Relaxed structures: P-3m1 MgCl2(0001) on P63mc InN(0001)A

4 cells of MgCl2(0001) on 4 of InN(0001)A, with [2-1-10] along [11-20]; the film is strained by −2.1% and −2.1% in the plane and +2.8% along its normal. The learned potential PET-MAD placed the film on the substrate, for up to three pairs of terminations. DFT then relaxed up to 6 Å on each side of the interface, with the rest of the substrate held and the rest of the film rigid, and the same atoms of each slab alone.

The interface (32 Cl, 32 In, 16 Mg and 32 N atoms), relaxed in r2SCAN+rVV10:
112
Lattice="7.0808 0 0 -3.5404 6.1322 0 0 0 60.48" pbc="T T F"
In 5.3 1.017 7.211
N 5.31 1.019 9.402
N 1.77 1.018 9.617
N -0.001 4.084 9.611
N 3.542 4.084 9.617
In -1.77 5.106 10.024
In 0.01 2.048 10.079
In 3.529 2.047 10.083
In 1.77 5.094 10.081
N -0.009 2.038 12.28
N 3.55 2.038 12.282
N -1.771 5.11 12.266
N 1.77 5.12 12.281
In 1.77 1.017 12.899
In 5.311 1.021 12.931
In -0.004 4.089 12.9
In 3.544 4.089 12.899
N 1.77 1.022 15.088
N 5.311 1.022 15.088
N 0 4.088 15.088
N 3.54 4.088 15.088
In 0 2.044 15.782
In 3.54 2.044 15.782
In -1.77 5.11 15.782
In 1.77 5.11 15.782
N 0 2.044 17.95
N 3.54 2.044 17.95
N -1.77 5.11 17.95
N 1.77 5.11 17.95
In 1.77 1.022 18.644
In 5.311 1.022 18.644
In 0 4.088 18.644
In 3.54 4.088 18.644
N 1.77 1.022 20.811
N 5.311 1.022 20.811
N 0 4.088 20.811
N 3.54 4.088 20.811
In 0 2.044 21.505
In 3.54 2.044 21.505
In -1.77 5.11 21.505
In 1.77 5.11 21.505
N 0 2.044 23.673
N 3.54 2.044 23.673
N -1.77 5.11 23.673
N 1.77 5.11 23.673
In 1.77 1.022 24.367
In 5.311 1.022 24.367
In 0 4.088 24.367
In 3.54 4.088 24.367
N 5.309 1.022 26.501
N 1.77 1.034 26.551
N 0.008 4.081 26.551
N 3.527 4.082 26.551
In -1.773 5.11 27.13
In -0.041 2.02 27.256
In 3.579 2.022 27.258
In 1.767 5.156 27.256
N -0.05 2.013 29.426
N 3.591 2.016 29.427
N -1.775 5.11 29.401
N 1.763 5.165 29.426
In 1.772 1.075 29.727
In 0.038 4.059 29.727
In 3.489 4.063 29.727
Cl 1.732 3.034 32.709
Cl 5.271 3.035 32.695
Cl -0.04 6.099 32.696
Cl 3.502 6.099 32.695
Mg -0.048 2.007 34.097
Mg 3.51 2.007 34.099
Mg -1.81 5.077 34.095
Mg 1.732 5.088 34.099
Cl 1.731 0.992 35.492
Cl 5.272 0.99 35.5
Cl -0.037 4.054 35.493
Cl 3.499 4.054 35.494
Cl -0.048 2.003 38.614
Cl 3.493 2.003 38.614
Cl -1.818 5.069 38.614
Cl 1.722 5.069 38.614
Mg 1.722 0.981 40.01
Mg 5.263 0.981 40.01
Mg -0.048 4.048 40.01
Mg 3.493 4.048 40.01
Cl 1.722 3.025 41.408
Cl 5.263 3.025 41.408
Cl -0.048 6.091 41.408
Cl 3.493 6.091 41.408
Cl -0.048 2.003 44.622
Cl 3.493 2.003 44.622
Cl -1.818 5.069 44.622
Cl 1.722 5.069 44.622
Mg 1.722 0.981 46.019
Mg 5.263 0.981 46.019
Mg -0.048 4.048 46.019
Mg 3.493 4.048 46.019
Cl 1.722 3.025 47.416
Cl 5.263 3.025 47.416
Cl -0.048 6.091 47.416
Cl 3.493 6.091 47.416
Cl -0.042 1.999 50.513
Cl 3.498 1.999 50.513
Cl -1.813 5.066 50.513
Cl 1.728 5.066 50.513
Mg 1.726 0.978 51.905
Mg 5.266 0.978 51.905
Mg -0.044 4.044 51.905
Mg 3.496 4.044 51.905
Cl 1.728 3.025 53.308
Cl 5.268 3.025 53.308
Cl -0.043 6.091 53.308
Cl 3.498 6.091 53.308

The strained slab of P-3m1 MgCl2(0001) alone (32 Cl and 16 Mg atoms), relaxed in r2SCAN+rVV10:
48
Lattice="7.0808 0 0 -3.5404 6.1322 0 0 0 34.56" pbc="T T F"
Cl 1.704 3.01 6.967
Cl 5.248 3.011 6.965
Cl -0.064 6.078 6.962
Cl 3.476 6.077 6.966
Mg -0.067 1.99 8.371
Mg 3.475 1.991 8.37
Mg -1.835 5.057 8.37
Mg 1.703 5.057 8.368
Cl 1.706 0.968 9.763
Cl 5.246 0.967 9.764
Cl -0.064 4.032 9.763
Cl 3.476 4.035 9.761
Cl -0.063 1.988 12.903
Cl 3.477 1.988 12.903
Cl -1.833 5.055 12.903
Cl 1.707 5.055 12.903
Mg 1.707 0.967 14.3
Mg 5.247 0.967 14.3
Mg -0.063 4.033 14.3
Mg 3.477 4.033 14.3
Cl 1.707 3.011 15.697
Cl 5.247 3.011 15.697
Cl -0.063 6.077 15.697
Cl 3.477 6.077 15.697
Cl -0.063 1.988 18.912
Cl 3.477 1.988 18.912
Cl -1.833 5.055 18.912
Cl 1.707 5.055 18.912
Mg 1.707 0.967 20.309
Mg 5.247 0.967 20.309
Mg -0.063 4.033 20.309
Mg 3.477 4.033 20.309
Cl 1.707 3.011 21.706
Cl 5.247 3.011 21.706
Cl -0.063 6.077 21.706
Cl 3.477 6.077 21.706
Cl -0.058 1.984 24.802
Cl 3.483 1.984 24.802
Cl -1.828 5.051 24.802
Cl 1.712 5.051 24.802
Mg 1.711 0.963 26.195
Mg 5.251 0.963 26.195
Mg -0.06 4.029 26.195
Mg 3.481 4.029 26.195
Cl 1.712 3.01 27.598
Cl 5.253 3.01 27.598
Cl -0.058 6.076 27.598
Cl 3.483 6.076 27.598
